Relaxed point defects in Mo2S2Se4Si (P21/c)

Each is one defect in a periodic cell, named by the atoms that it adds and removes. Nearby atoms may have rearranged, and its site needn't be the most stable one. Unless it was free, the lattice is the bulk crystal's, which may come from another functional.

One interstitial H atom (HMo16S16Se32Si8, charge -1), loosely relaxed in r2SCAN+rVV10:
73
Lattice="0.3607 6.4393 -5.6676 0.3607 -6.4393 -5.6676 -23.2786 0 0.0647" pbc="T T T"
Se -12.435 -0.108 -9.976
Se -7.474 -0.284 -9.67
Mo -2.513 -0.802 -9.172
Mo -2.505 2.419 -9.167
S -21.139 -0.804 -8.817
Si -13.378 1.623 -8.784
S -21.137 2.406 -8.819
Se -17.929 -0.81 -8.619
Se -17.935 2.413 -8.6
Se -4.262 -2.413 -8.331
Si -8.793 -1.571 -8.33
Se -4.255 0.812 -8.318
S -1.052 -2.409 -8.12
S -1.049 0.805 -8.121
Mo -19.686 -2.419 -7.773
Mo -19.678 0.801 -7.763
Se -12.279 2.936 -7.271
Se -14.694 0.388 -7.223
Se -12.253 -3.474 -7.023
Se -10.094 -0.269 -7.002
Se -7.628 -2.828 -6.828
Se -7.626 3.61 -6.836
Mo -2.684 -5.635 -6.333
Mo -2.695 -2.414 -6.338
Mo -2.685 0.804 -6.333
Mo -2.695 4.025 -6.338
S -21.319 -5.632 -5.985
S -21.317 -2.421 -5.983
S -21.319 0.806 -5.984
S -21.323 4.022 -5.982
Se -18.109 -5.642 -5.786
Se -18.117 -2.409 -5.789
Se -18.106 0.804 -5.771
Si -13.539 1.69 -5.821
Se -18.115 4.028 -5.786
Si -13.508 -4.744 -5.592
Se -4.436 -4.029 -5.485
Si -8.965 -1.549 -5.496
Se -4.443 -0.803 -5.496
Se -4.436 2.41 -5.484
Si -8.975 4.859 -5.49
Se -4.442 5.636 -5.496
S -1.23 -4.021 -5.287
S -1.232 -0.808 -5.286
S -1.23 2.418 -5.287
S -1.232 5.631 -5.286
Mo -19.853 -4.03 -4.933
Mo -19.867 -0.804 -4.935
Mo -19.86 2.414 -4.933
Mo -19.867 5.635 -4.937
Se -15.353 -3.889 -4.475
Se -14.767 3.024 -4.441
H -12.77 -3.938 -4.346
Se -12.352 0.462 -4.296
Se -10.227 -2.868 -4.149
Se -10.221 3.518 -4.147
Se -7.837 -0.247 -4
Mo -2.874 -0.802 -3.504
Mo -2.865 2.419 -3.5
S -21.505 -0.806 -3.152
S -21.5 2.411 -3.152
Se -18.294 -0.812 -2.949
Si -13.705 1.698 -2.917
Se -18.286 2.411 -2.944
Se -4.623 -2.413 -2.664
Si -9.144 -1.546 -2.656
Se -4.615 0.813 -2.65
S -1.413 -2.409 -2.452
S -1.41 0.805 -2.453
Mo -20.053 -2.416 -2.102
Mo -20.044 0.802 -2.103
Se -15.008 0.425 -1.637
Se -10.465 -0.28 -1.303

One interstitial H atom (HMo32S32Se64Si16, charge +1), loosely relaxed in r2SCAN+rVV10:
145
Lattice="0 12.8787 0 0.7214 6.4393 -11.3353 -23.2786 0 0.0647" pbc="T T T"
Se -4.054 8.849 -11.151
Si -8.606 11.265 -11.157
Se -4.06 12.074 -11.163
Se -4.054 15.288 -11.151
Si -8.606 17.705 -11.157
Se -4.06 18.514 -11.163
S -0.857 8.856 -10.952
S -0.86 12.07 -10.952
S -0.857 15.295 -10.952
S -0.86 18.509 -10.952
Mo -19.509 8.838 -10.612
Mo -19.52 12.078 -10.616
Mo -19.502 15.28 -10.599
Mo -19.511 18.512 -10.604
Se -14.542 9.33 -10.107
Se -14.543 15.769 -10.108
Se -12.126 6.734 -9.956
Se -12.126 13.173 -9.956
Se -9.894 9.957 -9.814
Se -9.894 16.396 -9.814
Se -7.474 6.111 -9.665
H -19.522 10.456 -9.658
Se -7.474 12.55 -9.665
Mo -2.496 5.635 -9.166
Mo -2.487 8.855 -9.162
Mo -2.496 12.074 -9.166
Mo -2.487 15.294 -9.162
S -21.146 5.624 -8.815
S -21.17 8.811 -8.802
S -21.173 12.099 -8.802
S -21.144 15.287 -8.815
Se -17.94 5.616 -8.617
Si -13.405 8.046 -8.614
Se -17.926 8.82 -8.59
Se -17.931 12.089 -8.603
Si -13.404 14.487 -8.615
Se -17.935 15.291 -8.604
Si -8.785 4.831 -8.323
Se -4.235 7.25 -8.317
Se -4.24 10.464 -8.329
Si -8.785 11.271 -8.323
Se -4.235 13.689 -8.317
Se -4.24 16.903 -8.329
S -1.038 7.242 -8.118
S -1.04 10.467 -8.118
S -1.038 13.682 -8.118
S -1.04 16.907 -8.118
Mo -19.685 7.228 -7.764
Mo -19.701 10.456 -7.767
Mo -19.686 13.683 -7.764
Mo -19.691 16.895 -7.774
Se -14.723 6.768 -7.273
Se -14.719 13.206 -7.272
Se -12.306 9.365 -7.125
Se -12.305 15.805 -7.125
Se -10.074 6.141 -6.982
Se -10.074 12.58 -6.982
Se -7.653 9.987 -6.83
Se -7.653 16.427 -6.83
Mo -2.676 4.023 -6.332
Mo -2.667 7.242 -6.328
Mo -2.676 10.463 -6.332
Mo -2.667 13.682 -6.328
S -21.324 4.015 -5.984
S -21.324 7.235 -5.982
S -21.33 10.454 -5.983
S -21.324 13.685 -5.981
Se -18.121 4.022 -5.786
Se -18.114 7.232 -5.769
Si -13.586 8.053 -5.781
Se -18.12 10.461 -5.79
Se -18.115 13.679 -5.769
Si -13.584 14.493 -5.779
Si -8.967 4.826 -5.489
Se -4.421 5.635 -5.495
Se -4.415 8.849 -5.483
Si -8.967 11.265 -5.489
Se -4.421 12.074 -5.495
Se -4.415 15.288 -5.483
S -1.221 5.63 -5.284
S -1.218 8.856 -5.284
S -1.221 12.07 -5.284
S -1.218 15.295 -5.285
Mo -19.871 5.628 -4.941
Mo -19.862 8.845 -4.943
Mo -19.871 12.069 -4.946
Mo -19.862 15.287 -4.937
Se -14.904 2.892 -4.44
Se -14.904 9.332 -4.44
Se -12.488 6.734 -4.289
Se -12.487 13.173 -4.288
Se -10.255 3.517 -4.146
Se -10.255 9.957 -4.146
Se -7.835 6.111 -3.998
Se -7.835 12.55 -3.998
Mo -2.848 2.415 -3.494
Mo -2.857 5.635 -3.498
Mo -2.848 8.855 -3.494
Mo -2.856 12.074 -3.498
S -21.503 2.402 -3.158
S -21.506 5.628 -3.158
S -21.497 8.84 -3.152
S -21.5 12.068 -3.151
Se -18.3 5.621 -2.959
Se -18.304 12.06 -2.953
Se -18.295 2.405 -2.946
Si -13.767 8.047 -2.947
Se -18.298 8.844 -2.941
Si -13.767 14.487 -2.947
Se -4.601 4.024 -2.662
Si -9.146 4.832 -2.655
Se -4.601 10.464 -2.662
Si -9.146 11.271 -2.655
Se -4.596 7.25 -2.649
Se -4.596 13.689 -2.649
S -1.401 4.028 -2.45
S -1.398 7.242 -2.45
S -1.401 10.468 -2.45
S -1.398 13.681 -2.451
Mo -20.054 4.015 -2.119
Mo -20.042 7.229 -2.101
Mo -20.051 10.454 -2.106
Mo -20.042 13.68 -2.102
Se -15.083 6.768 -1.605
Se -15.083 13.206 -1.605
Se -12.667 2.926 -1.457
Se -12.666 9.365 -1.458
Se -10.435 6.141 -1.314
Se -10.435 12.58 -1.314
Se -8.014 3.548 -1.162
Se -8.014 9.987 -1.162
Mo -3.028 0.803 -0.661
Mo -3.037 4.023 -0.665
Mo -3.028 7.242 -0.66
Mo -3.037 10.462 -0.665
S -21.707 4.015 -0.354
S -21.689 0.798 -0.32
S -21.691 7.243 -0.32
S -21.68 10.454 -0.313
Se -18.474 0.799 -0.105
Si -13.945 1.612 -0.113
Se -18.472 4.023 -0.15
Se -18.473 7.234 -0.105
Si -13.945 8.052 -0.113
Se -18.485 10.461 -0.116

One interstitial H atom (HMo32S32Se64Si16, atomic moments summing to 0.9 μB), loosely relaxed in r2SCAN+rVV10:
145
Lattice="0 12.8787 0 0.7214 6.4393 -11.3353 -23.2786 0 0.0647" pbc="T T T"
Si -8.604 11.265 -11.157
Se -4.057 12.074 -11.162
Si -8.604 17.704 -11.157
Se -4.057 18.514 -11.162
Se -4.052 8.848 -11.15
Se -4.052 15.287 -11.15
S -0.853 8.856 -10.952
S -0.855 12.069 -10.952
S -0.853 15.295 -10.953
S -0.855 18.509 -10.952
Mo -19.505 8.861 -10.66
Mo -19.512 12.059 -10.667
Mo -19.5 15.276 -10.604
Mo -19.51 18.518 -10.607
Se -14.541 9.332 -10.107
Se -14.54 15.769 -10.108
Se -12.122 6.739 -9.955
Se -12.12 13.177 -9.955
Se -9.893 9.957 -9.813
Se -9.893 16.397 -9.813
Se -7.47 6.108 -9.665
H -19.54 10.467 -9.699
Se -7.47 12.547 -9.664
Mo -2.493 5.635 -9.166
Mo -2.485 8.855 -9.162
Mo -2.493 12.074 -9.166
Mo -2.484 15.294 -9.163
S -21.144 5.635 -8.819
S -21.148 8.838 -8.815
S -21.15 12.071 -8.812
S -21.14 15.276 -8.82
Se -17.943 5.63 -8.621
Si -13.41 8.047 -8.614
Se -17.937 8.851 -8.603
Se -17.94 12.056 -8.615
Si -13.409 14.485 -8.614
Se -17.938 15.278 -8.608
Si -8.784 4.831 -8.323
Se -4.233 7.249 -8.316
Se -4.238 10.463 -8.328
Si -8.784 11.271 -8.323
Se -4.233 13.689 -8.316
Se -4.237 16.902 -8.329
S -1.033 7.242 -8.118
S -1.035 10.467 -8.117
S -1.033 13.681 -8.118
S -1.035 16.907 -8.118
Mo -19.685 7.238 -7.765
Mo -19.684 13.675 -7.765
Mo -19.691 16.895 -7.783
Mo -19.72 10.451 -7.633
Se -14.723 6.77 -7.272
Se -14.723 13.208 -7.273
Se -12.302 9.362 -7.124
Se -12.301 15.801 -7.124
Se -10.073 6.139 -6.981
Se -10.073 12.579 -6.981
Se -7.65 9.99 -6.83
Se -7.649 16.429 -6.83
Mo -2.674 4.023 -6.333
Mo -2.666 7.242 -6.329
Mo -2.674 10.462 -6.332
Mo -2.665 13.682 -6.329
S -21.32 4.017 -5.995
S -21.316 7.249 -5.981
S -21.316 13.672 -5.982
S -21.368 10.456 -5.912
Se -18.121 4.024 -5.8
Se -18.115 7.244 -5.775
Si -13.587 8.052 -5.78
Se -18.116 13.669 -5.775
Si -13.588 14.491 -5.782
Se -18.089 10.465 -5.735
Si -8.965 4.826 -5.489
Se -4.419 5.635 -5.495
Se -4.414 8.848 -5.482
Si -8.965 11.265 -5.489
Se -4.419 12.074 -5.495
Se -4.414 15.288 -5.483
S -1.216 5.631 -5.285
S -1.214 8.855 -5.284
S -1.216 12.07 -5.284
S -1.213 15.295 -5.285
Mo -19.868 5.634 -4.952
Mo -19.859 8.854 -4.916
Mo -19.869 12.063 -4.917
Mo -19.859 15.284 -4.947
Se -14.901 2.89 -4.441
Se -14.899 9.328 -4.436
Se -12.479 6.735 -4.289
Se -12.481 13.177 -4.289
Se -10.254 3.518 -4.146
Se -10.254 9.957 -4.146
Se -7.831 6.108 -3.997
Se -7.831 12.547 -3.997
Mo -2.846 2.415 -3.496
Mo -2.855 5.635 -3.499
Mo -2.846 8.855 -3.495
Mo -2.855 12.074 -3.499
S -21.498 2.396 -3.171
S -21.499 5.638 -3.171
S -21.497 8.841 -3.132
S -21.501 12.071 -3.132
Se -18.291 2.401 -2.961
Se -18.295 5.628 -2.975
Si -13.764 8.045 -2.946
Se -18.294 8.844 -2.923
Se -18.3 12.065 -2.934
Si -13.768 14.487 -2.948
Se -4.599 4.024 -2.661
Si -9.145 4.831 -2.655
Se -4.599 10.463 -2.66
Si -9.145 11.271 -2.655
Se -4.594 7.249 -2.648
Se -4.594 13.689 -2.648
S -1.397 4.028 -2.452
S -1.394 7.242 -2.451
S -1.397 10.467 -2.45
S -1.394 13.682 -2.451
Mo -20.047 4.016 -2.15
Mo -20.038 7.232 -2.095
Mo -20.048 10.457 -2.094
Mo -20.04 13.681 -2.096
Se -15.077 6.767 -1.605
Se -15.08 13.209 -1.605
Se -12.661 2.924 -1.457
Se -12.659 9.361 -1.455
Se -10.434 6.139 -1.314
Se -10.434 12.579 -1.314
Se -8.01 3.55 -1.162
Se -8.01 9.99 -1.162
Mo -3.026 0.803 -0.661
Mo -3.035 4.023 -0.666
Mo -3.026 7.242 -0.661
Mo -3.035 10.462 -0.665
S -21.708 4.016 -0.396
S -21.69 0.801 -0.322
S -21.693 7.242 -0.323
S -21.679 10.455 -0.308
Se -18.459 4.024 -0.185
Se -18.47 0.804 -0.102
Si -13.948 1.615 -0.113
Se -18.465 7.23 -0.101
Si -13.947 8.053 -0.112
Se -18.484 10.463 -0.109
